Relaxed structures from a DFT study of one W atom on free-standing pristine graphene, at 6% biaxial tension

They can include metastable forms and reference structures, such as a clean host or a free molecule. Learned potentials proposed many of the starting structures, and made any amorphous part.

A slab (C72W), relaxed in r2SCAN+rVV10:
73
Lattice="15.6122 0 0 -7.8061 13.5206 0 0 0 14" pbc="T T F"
C 1.321 0.765 6.175
C 3.915 0.764 6.229
C 6.512 0.75 6.233
C 9.1 0.751 6.233
C 11.698 0.767 6.231
C 14.296 0.763 6.197
C 0.007 1.522 6.193
C 2.635 1.523 6.221
C 5.208 1.508 6.231
C 7.806 1.5 6.233
C 10.404 1.509 6.232
C 12.97 1.527 6.235
C 0.002 3.046 6.231
C 2.618 3.011 6.229
C 5.207 3.008 6.231
C 7.806 3.01 6.233
C 10.405 3.008 6.233
C 12.992 3.008 6.236
C -1.293 3.773 6.235
C 1.298 3.774 6.231
C 3.909 3.759 6.23
C 6.51 3.76 6.232
C 9.1 3.76 6.234
C 11.701 3.759 6.234
C -1.298 5.264 6.234
C 1.299 5.267 6.232
C 3.905 5.266 6.232
C 6.509 5.257 6.232
C 9.102 5.256 6.234
C 11.706 5.266 6.235
C -2.607 6.015 6.235
C 0.001 6.014 6.233
C 2.607 6.016 6.232
C 5.201 6.012 6.232
C 7.805 6.003 6.233
C 10.41 6.012 6.235
C -2.605 7.511 6.235
C 0 7.519 6.233
C 2.605 7.512 6.232
C 5.2 7.507 6.232
C 7.806 7.508 6.232
C 10.413 7.507 6.235
C -3.901 8.257 6.235
C -1.297 8.266 6.234
C 1.297 8.266 6.232
C 3.9 8.257 6.231
C 6.508 8.256 6.231
C 9.104 8.256 6.234
C 6.513 9.749 6.23
C 9.1 9.748 6.235
C -3.897 9.766 6.234
C -1.295 9.762 6.233
C 1.295 9.762 6.232
C 3.895 9.764 6.23
C -5.187 10.516 6.235
C -2.599 10.516 6.233
C 0 10.512 6.233
C 2.598 10.515 6.23
C 5.185 10.514 6.229
C 7.807 10.47 6.233
C -5.167 12.001 6.233
C -2.596 12.014 6.233
C 0.001 12.022 6.233
C 2.597 12.013 6.231
C 5.162 11.995 6.227
C 7.807 11.999 6.194
C -6.486 12.768 6.196
C -3.891 12.759 6.233
C -1.294 12.772 6.233
C 1.294 12.772 6.232
C 3.891 12.755 6.23
C 6.485 12.759 6.178
W 7.715 13.462 7.825

A slab (C72W, net moment 4 μB), relaxed in r2SCAN+rVV10:
73
Lattice="15.6122 0 0 -7.8061 13.5206 0 0 0 14" pbc="T T F"
C 1.318 0.723 0.006
C 3.907 0.74 0.001
C 6.506 0.74 0.002
C 9.104 0.74 0.002
C 11.703 0.74 0.001
C 14.292 0.724 0.006
C -0.001 1.476 0.04
C 2.615 1.487 0.001
C 5.209 1.493 0.001
C 7.805 1.492 0.002
C 10.401 1.494 0.001
C 12.995 1.488 0.001
C -0.001 3.011 0.04
C 2.615 2.999 0.001
C 5.208 2.993 0.001
C 7.805 2.994 0.002
C 10.401 2.993 0.001
C 12.995 2.999 0.001
C 3.907 3.746 0.001
C 6.506 3.746 0.002
C 9.104 3.746 0.002
C 11.703 3.747 0.001
C -1.32 3.764 0.006
C 1.318 3.763 0.006
C 6.506 5.248 0.003
C 9.104 5.248 0.003
C -1.308 5.255 0.006
C 1.306 5.256 0.006
C 3.906 5.252 0.003
C 11.704 5.252 0.003
C -2.609 6.005 0.004
C -0.001 6.006 0.007
C 2.607 6.005 0.004
C 5.204 6.001 0.003
C 7.805 5.999 0.003
C 10.406 6.001 0.003
C -2.606 7.504 0.004
C -0.001 7.503 0.006
C 2.604 7.504 0.004
C 5.203 7.501 0.004
C 7.805 7.501 0.004
C 10.407 7.501 0.004
C -3.905 8.253 0.004
C -1.303 8.255 0.005
C 1.3 8.255 0.005
C 3.903 8.253 0.004
C 6.505 8.253 0.004
C 9.105 8.253 0.004
C -3.903 9.754 0.004
C -1.301 9.754 0.004
C 1.299 9.754 0.004
C 3.901 9.754 0.004
C 6.503 9.752 0.005
C 9.106 9.752 0.005
C -5.203 10.503 0.005
C -2.603 10.506 0.004
C -0.001 10.506 0.004
C 2.601 10.506 0.004
C 5.2 10.503 0.005
C 7.805 10.504 0.006
C -5.199 12.002 0.004
C -2.602 12.006 0.003
C -0.001 12.008 0.003
C 2.6 12.006 0.003
C 5.197 12.002 0.005
C 7.804 12.001 0.007
C -6.5 12.752 0.006
C -3.9 12.755 0.003
C -1.3 12.759 0.003
C 1.298 12.759 0.003
C 3.898 12.755 0.003
C 6.498 12.751 0.007
W -0.009 2.244 2.225

A slab (C72W, net moment 4 μB), relaxed in r2SCAN+rVV10:
73
Lattice="15.6122 0 0 -7.8061 13.5206 0 0 0 14" pbc="T T F"
C 1.314 0.743 5.925
C 11.7 0.749 5.892
C 14.286 0.744 5.893
C 3.912 0.752 5.892
C 6.508 0.752 5.891
C 9.106 0.751 5.891
C -0.015 1.51 5.927
C 2.624 1.509 5.892
C 5.21 1.505 5.891
C 7.805 1.503 5.891
C 10.403 1.502 5.892
C 12.999 1.501 5.894
C -0.007 3.029 5.893
C 2.612 3.014 5.888
C 5.209 3.006 5.89
C 7.806 3.005 5.891
C 10.405 3.006 5.892
C 13.003 3.008 5.895
C -1.306 3.765 5.894
C 1.302 3.771 5.888
C 3.905 3.76 5.888
C 6.506 3.756 5.89
C 9.107 3.757 5.892
C 11.707 3.757 5.893
C -1.304 5.266 5.892
C 1.302 5.263 5.888
C 3.904 5.264 5.888
C 6.505 5.26 5.89
C 9.107 5.258 5.891
C 11.706 5.26 5.892
C -2.604 6.014 5.892
C -0.003 6.015 5.89
C 2.605 6.014 5.888
C 5.204 6.011 5.889
C 7.804 6.01 5.89
C 10.407 6.008 5.891
C -2.603 7.512 5.891
C -0.002 7.514 5.891
C 2.602 7.514 5.889
C 5.203 7.511 5.889
C 7.804 7.51 5.89
C 10.407 7.511 5.891
C -3.905 8.262 5.891
C -1.302 8.263 5.891
C 1.301 8.265 5.89
C 3.902 8.263 5.889
C 6.503 8.26 5.889
C 9.107 8.261 5.89
C -3.903 9.761 5.891
C -1.302 9.766 5.891
C 1.301 9.765 5.89
C 3.9 9.763 5.889
C 6.5 9.76 5.888
C 9.108 9.759 5.89
C -5.203 10.508 5.891
C -2.601 10.515 5.891
C -0.001 10.516 5.891
C 2.6 10.514 5.89
C 5.201 10.51 5.888
C 7.802 10.511 5.888
C -5.201 12.009 5.892
C -2.601 12.017 5.892
C -0.002 12.018 5.891
C 2.599 12.018 5.891
C 5.199 12.014 5.888
C 7.802 12.003 5.888
C -6.5 12.746 5.892
C -3.898 12.766 5.893
C -1.3 12.769 5.891
C 1.299 12.769 5.891
C 3.896 12.768 5.89
C 6.492 12.76 5.888
W 0.637 1.125 8.112

A slab (C72W, net moment 2 μB), relaxed in r2SCAN+rVV10:
73
Lattice="15.6122 0 0 -7.8061 13.5206 0 0 0 14" pbc="T T F"
C 6.535 5.248 6.344
C 3.952 5.326 6.336
C 5.23 6.02 6.332
C 7.827 5.972 6.346
C 2.635 6.087 6.337
C 2.597 7.54 6.332
C 5.195 7.484 6.325
C 7.806 7.452 6.338
C 3.882 8.242 6.325
C 6.483 8.185 6.325
C 9.1 8.193 6.346
C 1.275 8.285 6.344
C 6.444 9.636 6.326
C 3.845 9.708 6.325
C 1.256 9.765 6.346
C 7.728 10.328 6.346
C 5.121 10.4 6.326
C 2.548 10.487 6.337
C 5.078 11.858 6.346
C 2.544 11.978 6.346
C 9.092 0.729 6.362
C 11.67 0.698 6.365
C 6.515 0.755 6.38
C 12.974 1.417 6.436
C 5.241 1.531 6.402
C 7.814 1.492 6.366
C 10.396 1.469 6.367
C 5.257 3.046 6.378
C 7.836 2.992 6.362
C 10.43 2.968 6.38
C 9.133 3.728 6.367
C 11.747 3.716 6.41
C 6.545 3.761 6.358
C 3.991 3.862 6.373
C 9.129 5.222 6.362
C 11.732 5.235 6.389
C -1.297 5.305 6.404
C 1.347 5.389 6.374
C -2.605 6.021 6.381
C 10.426 5.972 6.369
C 0.007 6.077 6.379
C -2.617 7.514 6.367
C 10.412 7.464 6.359
C -0.018 7.55 6.359
C -3.917 8.239 6.363
C -1.329 8.283 6.363
C -3.928 9.739 6.368
C 9.073 9.664 6.351
C -1.34 9.775 6.367
C -5.233 10.456 6.365
C -2.647 10.518 6.38
C -0.044 10.519 6.362
C 7.693 11.769 6.351
C -5.262 11.945 6.436
C -2.657 12.032 6.41
C -0.043 12.016 6.368
C 6.344 12.547 6.351
C 3.831 12.69 6.351
C -1.334 12.779 6.388
C 1.256 12.751 6.358
C 3.952 0.824 6.506
C 13.047 2.972 6.47
C 2.733 3.181 6.494
C -1.264 3.836 6.507
C 1.386 3.958 6.494
C -3.952 12.786 6.47
C 14.116 0.479 6.554
C -6.645 12.465 6.554
C 2.795 1.735 6.684
C 0.104 3.289 6.684
C 1.574 1.359 7.256
C 0.387 2.044 7.256
W 0.092 0.161 7.675

A slab (C72W, net moment 2 μB), relaxed in r2SCAN+rVV10:
73
Lattice="15.6122 0 0 -7.8061 13.5206 0 0 0 14" pbc="T T F"
C 1.572 0.779 6.35
C 4.043 0.764 6.328
C 6.531 0.758 6.327
C 9.021 0.76 6.333
C 2.801 1.531 6.346
C 5.28 1.523 6.327
C 7.782 1.52 6.332
C 5.254 3.035 6.339
C 7.798 3.037 6.343
C 3.965 3.785 6.346
C 6.525 3.794 6.346
C -3.841 9.736 6.346
C -1.281 9.727 6.346
C -2.552 10.486 6.339
C -0.008 10.484 6.343
C -5.005 11.99 6.347
C -2.526 11.998 6.328
C -0.024 12.001 6.332
C -6.234 12.742 6.349
C -3.763 12.757 6.328
C -1.275 12.763 6.327
C 1.215 12.761 6.333
C 10.271 1.527 6.367
C 0.09 2.993 6.433
C 2.705 3.026 6.35
C 10.345 3.03 6.372
C 1.365 3.762 6.363
C 9.081 3.79 6.354
C 11.665 3.774 6.397
C -1.287 5.204 6.407
C 1.335 5.251 6.365
C 3.94 5.286 6.357
C 6.523 5.296 6.36
C 9.101 5.29 6.359
C 11.699 5.265 6.375
C -2.595 5.977 6.385
C 0.019 5.971 6.377
C 2.628 6.011 6.36
C 5.226 6.045 6.367
C 7.816 6.047 6.365
C 10.412 6.023 6.363
C -2.58 7.476 6.366
C 0.009 7.474 6.365
C 2.606 7.498 6.363
C 5.211 7.544 6.386
C 7.825 7.55 6.378
C 10.434 7.51 6.36
C -3.866 8.234 6.357
C -1.283 8.225 6.36
C 1.295 8.23 6.36
C 3.893 8.255 6.376
C 6.519 8.317 6.407
C 9.141 8.27 6.365
C 1.275 9.731 6.355
C 3.858 9.746 6.397
C 9.171 9.758 6.364
C -5.101 10.495 6.351
C 2.539 10.49 6.373
C 7.897 10.528 6.434
C 2.465 11.994 6.367
C 11.49 0.777 6.487
C 12.921 3.011 6.501
C -1.292 3.707 6.466
C 6.514 9.814 6.467
C 5.115 10.51 6.502
C 3.684 12.743 6.487
C 0.331 1.535 6.552
C 8.137 11.987 6.551
C 12.711 1.554 6.677
C 4.905 11.967 6.678
C 13.646 0.684 7.25
C 5.84 12.835 7.253
W 15.423 0 7.673
